Relaxed structures: F-43m InSb(111)A on P63/mmc WS2(0001)

4 cells of InSb(111)A on 9 of WS2(0001), with [01-1] along [11-20]; the film is strained by +2.9% and +2.9% in the plane and −1.6% along its normal. The learned potential PET-MAD placed the film on the substrate, for up to three pairs of terminations. DFT then relaxed up to 6 Å on each side of the interface, with the rest of the substrate held and the rest of the film rigid, and the same atoms of each slab alone.

The strained slab of F-43m InSb(111)A alone (24 In and 24 Sb atoms), relaxed in r2SCAN+rVV10:
48
Lattice="9.5022 0 0 -4.7511 8.2292 0 0 0 34.56" pbc="T T F"
In 0.042 1.183 6.649
Sb 2.707 2.16 6.648
Sb 6.892 2.197 6.649
In -2.17 4.978 6.646
In 2.217 4.955 6.648
Sb 0.018 6.751 6.65
Sb 4.768 6.455 6.7
In 2.416 2.331 9.508
In 7.15 2.334 9.51
In 0.029 6.459 9.511
In 4.779 6.452 9.576
Sb 0.03 3.708 10.421
Sb 4.78 3.704 10.438
Sb -2.343 7.825 10.438
Sb 2.397 7.828 10.437
In 0.017 3.712 13.264
In 4.768 3.712 13.264
In -2.359 7.827 13.264
In 2.392 7.827 13.264
Sb 0.016 0.969 14.14
Sb 4.767 0.969 14.14
Sb -2.36 5.084 14.14
Sb 2.392 5.084 14.14
In 0.017 0.969 16.97
In 4.768 0.969 16.97
In -2.359 5.084 16.97
In 2.392 5.084 16.97
Sb 2.392 2.341 17.847
Sb 7.143 2.341 17.847
Sb 0.016 6.455 17.847
Sb 4.767 6.455 17.847
In 2.392 2.341 20.677
In 7.144 2.341 20.677
In 0.017 6.455 20.677
In 4.768 6.455 20.677
Sb 0.016 3.712 21.554
Sb 4.767 3.712 21.554
Sb -2.36 7.827 21.554
Sb 2.392 7.827 21.554
In 0.023 3.708 24.419
In 4.779 3.83 24.407
In -2.454 7.762 24.408
In 2.505 7.763 24.409
Sb 4.777 0.967 24.979
Sb 0.026 0.985 25.368
Sb -2.333 5.071 25.371
Sb 2.386 5.069 25.365
In 4.772 0.963 27.9

The interface (24 In, 72 S, 24 Sb and 36 W atoms), relaxed in r2SCAN+rVV10:
156
Lattice="9.5022 0 0 -4.7511 8.2292 0 0 0 57.6" pbc="T T F"
S 1.585 0.913 6.544
S 4.752 0.913 6.544
S 7.92 0.913 6.544
S 0.001 3.656 6.544
S 3.169 3.656 6.544
S 6.336 3.656 6.544
S -1.583 6.399 6.544
S 1.585 6.399 6.544
S 4.752 6.399 6.544
W -0.001 1.827 8.106
W 3.167 1.827 8.106
W 6.334 1.827 8.106
W -1.584 4.57 8.106
W 1.583 4.57 8.106
W 4.751 4.57 8.106
W -3.168 7.314 8.106
W 0 7.314 8.106
W 3.167 7.314 8.106
S 1.584 0.914 9.668
S 4.751 0.914 9.668
S 7.919 0.914 9.668
S 0 3.657 9.668
S 3.168 3.657 9.668
S 6.335 3.657 9.668
S -1.584 6.4 9.668
S 1.584 6.4 9.668
S 4.751 6.4 9.668
S 0 1.829 12.721
S 3.167 1.829 12.721
S 6.335 1.829 12.721
S -1.584 4.572 12.721
S 1.584 4.572 12.721
S 4.751 4.572 12.721
S -3.167 7.315 12.721
S 0 7.315 12.721
S 3.167 7.315 12.721
W 1.584 0.914 14.283
W 4.751 0.914 14.283
W 7.918 0.914 14.283
W 0 3.657 14.283
W 3.167 3.657 14.283
W 6.335 3.657 14.283
W -1.584 6.401 14.283
W 1.584 6.401 14.283
W 4.751 6.401 14.283
S 0 1.829 15.844
S 3.167 1.829 15.844
S 6.335 1.829 15.844
S -1.584 4.572 15.844
S 1.584 4.572 15.844
S 4.751 4.572 15.844
S -3.167 7.315 15.844
S 0 7.315 15.844
S 3.167 7.315 15.844
S 1.584 0.914 18.931
S 4.751 0.914 18.931
S 7.918 0.914 18.931
S 0 3.657 18.931
S 3.167 3.657 18.931
S 6.335 3.657 18.931
S -1.584 6.401 18.931
S 1.584 6.401 18.931
S 4.751 6.401 18.931
W 0 1.829 20.492
W 3.167 1.829 20.492
W 6.335 1.829 20.492
W -1.584 4.572 20.492
W 1.584 4.572 20.492
W 4.751 4.572 20.492
W -3.167 7.315 20.492
W 0 7.315 20.492
W 3.167 7.315 20.492
S 1.584 0.914 22.054
S 4.751 0.914 22.054
S 7.918 0.914 22.054
S 0 3.657 22.054
S 3.167 3.657 22.054
S 6.335 3.657 22.054
S -1.584 6.401 22.054
S 1.584 6.401 22.054
S 4.751 6.401 22.054
S 1.583 2.741 25.112
S 4.753 2.739 25.125
S 7.915 2.739 25.125
S -0.001 5.481 25.124
S 3.169 5.48 25.123
S 6.334 5.479 25.125
S -1.581 8.222 25.113
S 1.583 8.227 25.124
S 4.75 8.223 25.113
W 0.008 1.819 26.676
W 3.158 1.819 26.675
W 6.334 1.821 26.691
W -1.581 4.568 26.687
W 1.584 4.567 26.678
W 4.748 4.567 26.69
W -3.167 7.319 26.677
W 0 7.31 26.679
W 3.168 7.31 26.677
S -1.568 2.731 28.239
S 1.583 2.74 28.247
S 4.732 2.728 28.24
S -3.166 5.497 28.24
S -1.584 8.224 28.249
S 4.75 8.224 28.248
S 0.002 5.482 28.258
S 3.165 5.484 28.255
S 1.585 8.221 28.256
Sb 6.322 3.627 30.872
In 1.581 0.933 30.981
In -0.868 4.969 31.933
In 6.303 0.777 31.967
In 3.881 5.052 32.058
Sb 1.512 3.537 32.556
Sb -0.968 7.748 32.563
Sb 4.119 7.844 32.608
Sb 5.272 3.012 33.548
In 1.656 3.727 35.455
In -0.696 7.797 35.463
In 4.003 7.801 35.485
In 6.512 3.757 35.859
Sb -0.705 2.332 36.459
Sb 4.046 2.332 36.459
Sb -3.081 6.446 36.459
Sb 1.67 6.446 36.459
In -0.705 2.331 39.289
In 4.046 2.331 39.289
In -3.08 6.446 39.289
In 1.671 6.446 39.289
Sb 1.67 0.96 40.166
Sb 6.421 0.96 40.166
Sb -0.705 5.075 40.166
Sb 4.046 5.075 40.166
In 1.671 0.96 42.996
In 6.422 0.96 42.996
In -0.705 5.074 42.996
In 4.046 5.074 42.996
Sb 1.67 3.703 43.873
Sb 6.421 3.703 43.873
Sb -0.705 7.818 43.873
Sb 4.046 7.818 43.873
In 1.671 3.702 46.703
In 6.422 3.702 46.703
In -0.705 7.817 46.703
In 4.046 7.817 46.703
Sb -3.081 6.445 47.518
Sb -0.724 2.317 47.585
Sb 4.065 2.319 47.584
Sb 1.674 6.468 47.585
In -0.12 2.659 50.325
In 3.485 2.655 50.331
In 1.677 5.777 50.327
In -3.074 6.44 50.342
Sb 1.677 0.88 51.564
Sb -0.763 5.104 51.569
Sb 4.117 5.107 51.567

The strained slab of F-43m InSb(111)A alone (24 In and 24 Sb atoms), relaxed in r2SCAN+rVV10:
48
Lattice="9.5022 0 0 -4.7511 8.2292 0 0 0 34.56" pbc="T T F"
Sb 6.585 3.387 6.734
In 1.475 0.856 7.147
In 6.196 0.85 8.286
In -1.079 4.853 8.324
In 3.313 5.201 8.946
Sb -1.068 7.711 8.851
Sb 1.236 3.372 9.031
Sb 3.961 7.902 8.983
Sb 5.499 3.459 9.389
In -0.775 7.764 11.73
In 3.952 7.768 11.839
In 1.585 3.664 11.86
In 6.39 3.685 12.049
Sb -0.781 2.289 12.751
Sb 3.97 2.289 12.751
Sb -3.156 6.403 12.751
Sb 1.595 6.403 12.751
In -0.78 2.288 15.581
In 3.971 2.288 15.581
In -3.156 6.403 15.581
In 1.595 6.403 15.581
Sb 1.595 0.917 16.458
Sb 6.346 0.917 16.458
Sb -0.781 5.032 16.458
Sb 3.97 5.032 16.458
In 1.595 0.917 19.288
In 6.346 0.917 19.288
In -0.78 5.031 19.288
In 3.971 5.031 19.288
Sb 1.595 3.66 20.165
Sb 6.346 3.66 20.165
Sb -0.781 7.775 20.165
Sb 3.971 7.775 20.165
In 1.595 3.66 22.995
In 6.346 3.66 22.995
In -0.78 7.774 22.995
In 3.971 7.774 22.995
Sb -3.156 6.402 23.81
Sb -0.799 2.274 23.877
Sb 3.99 2.276 23.876
Sb 1.598 6.425 23.877
In -0.195 2.616 26.618
In 3.41 2.612 26.623
In 1.602 5.735 26.62
In -3.149 6.397 26.634
Sb 1.601 0.837 27.856
Sb -0.839 5.061 27.861
Sb 4.042 5.064 27.86
